Relaxed structures from a DFT study of one H atom on free-standing graphene with a six-atom hole (one ring) whose 6 rim atoms are replaced by N

They can include metastable forms, forms that only their symmetry keeps from distorting, and reference structures, such as a clean host or a free molecule. Many lattices were held, and may come from another functional. Learned potentials proposed many of the starting structures, and made any amorphous part.

A sheet (60 C, 1 H and 6 N atoms, net moment 1 μB), relaxed in r2SCAN+rVV10:
67
Lattice="14.7365 0 0 -7.3683 12.7622 0 0 0 14" pbc="T T F"
C 3.616 0.744 6.386
C 6.131 0.707 6.392
C 8.603 0.707 6.393
C 11.118 0.743 6.387
N 2.458 1.42 6.381
C 4.886 1.412 6.391
C 7.367 1.411 6.393
C 9.848 1.412 6.391
N 12.276 1.42 6.383
N -0.001 2.84 6.382
C 2.451 2.761 6.386
C 4.897 2.828 6.392
C 7.367 2.837 6.394
C 9.837 2.828 6.393
C 12.283 2.761 6.387
C -1.166 3.505 6.387
C 1.164 3.505 6.386
C 3.665 3.527 6.391
C 6.137 3.544 6.394
C 8.597 3.544 6.394
C 11.069 3.527 6.392
C -1.222 4.939 6.391
C 1.22 4.939 6.391
C 3.677 4.957 6.392
C 6.14 4.963 6.394
C 8.594 4.963 6.394
C 11.057 4.957 6.393
C -2.455 5.664 6.393
C -0.001 5.656 6.392
C 2.452 5.664 6.392
C 4.905 5.676 6.393
C 7.367 5.674 6.394
C 9.829 5.676 6.394
C -2.463 7.087 6.393
C -0.001 7.088 6.393
C 2.461 7.087 6.393
C 4.913 7.098 6.392
C 7.367 7.107 6.392
C 9.821 7.098 6.392
C -3.691 7.805 6.392
C -1.228 7.8 6.393
C 1.226 7.8 6.393
C 3.689 7.805 6.392
C 6.146 7.824 6.391
C 8.588 7.824 6.391
C -3.703 9.236 6.391
C -1.231 9.218 6.393
C 1.228 9.218 6.393
C 3.7 9.235 6.391
C 6.202 9.258 6.387
C 8.532 9.258 6.386
C -2.472 9.935 6.391
C -0.001 9.925 6.393
C 2.469 9.934 6.392
N 7.367 9.923 6.382
C -4.917 10.001 6.386
C 4.914 10.001 6.387
N -4.911 11.343 6.381
N 4.908 11.342 6.382
C -2.482 11.351 6.39
C -0.001 11.351 6.392
C 2.48 11.351 6.391
C -3.752 12.019 6.385
C 3.749 12.019 6.387
C -1.237 12.056 6.392
C 1.235 12.055 6.392
H 14.725 0.005 7.619

A sheet (60 C, 1 H and 6 N atoms, net moment 0.9 μB), relaxed in r2SCAN+rVV10:
67
Lattice="14.7365 0 0 -7.3683 12.7622 0 0 0 14" pbc="T T F"
C 3.615 0.743 0.001
C 6.128 0.71 0
C 8.598 0.713 0.001
C 11.1 0.748 0.003
N 2.454 1.419 0.001
C 4.884 1.412 0
C 7.36 1.417 0.001
C 9.834 1.418 0.001
N 12.279 1.415 0.003
N 0.001 2.84 0.001
C 2.45 2.761 0.001
C 4.896 2.828 0
C 7.364 2.837 0.001
C 9.833 2.832 0.001
C 12.289 2.756 0.002
C -1.164 3.505 0.002
C 1.167 3.505 0.001
C 3.664 3.526 0
C 6.133 3.542 0.001
C 8.596 3.545 0.001
C 11.07 3.527 0.002
C -1.221 4.941 0.001
C 1.222 4.94 0.001
C 3.677 4.953 0
C 6.138 4.96 0.001
C 8.596 4.964 0.001
C 11.06 4.955 0.001
C -2.452 5.665 0.001
C 0.002 5.658 0.001
C 2.453 5.664 0
C 4.905 5.667 0.001
C 7.367 5.673 0.001
C 9.829 5.676 0.001
C -2.459 7.089 0.001
C 0.004 7.09 0.001
C 2.462 7.087 0
C 4.915 7.091 0.001
C 7.369 7.101 0.002
C 9.82 7.102 0.002
C -3.689 7.808 0.001
C -1.226 7.801 0.001
C 1.231 7.8 0
C 3.694 7.801 0.001
C 6.144 7.809 0.002
C 8.588 7.826 0.002
C -3.701 9.236 0.001
C -1.227 9.222 0
C 1.241 9.226 0
C 3.711 9.23 0.001
C 6.196 9.24 0.003
C 8.53 9.266 0.002
C -2.469 9.936 0.001
C 0.002 9.93 0.001
C 2.471 9.936 0.001
C 4.933 9.948 0.003
N 7.363 9.928 0.003
C -4.916 10.004 0.002
N -4.91 11.345 0.002
N 4.883 11.328 0.004
C -2.48 11.352 0.001
C 0 11.353 0
C 2.481 11.362 0.001
H 5.767 11.837 0.017
C -3.751 12.022 0.001
C -1.238 12.057 0
C 1.234 12.063 0.001
C 3.714 12.061 0.002
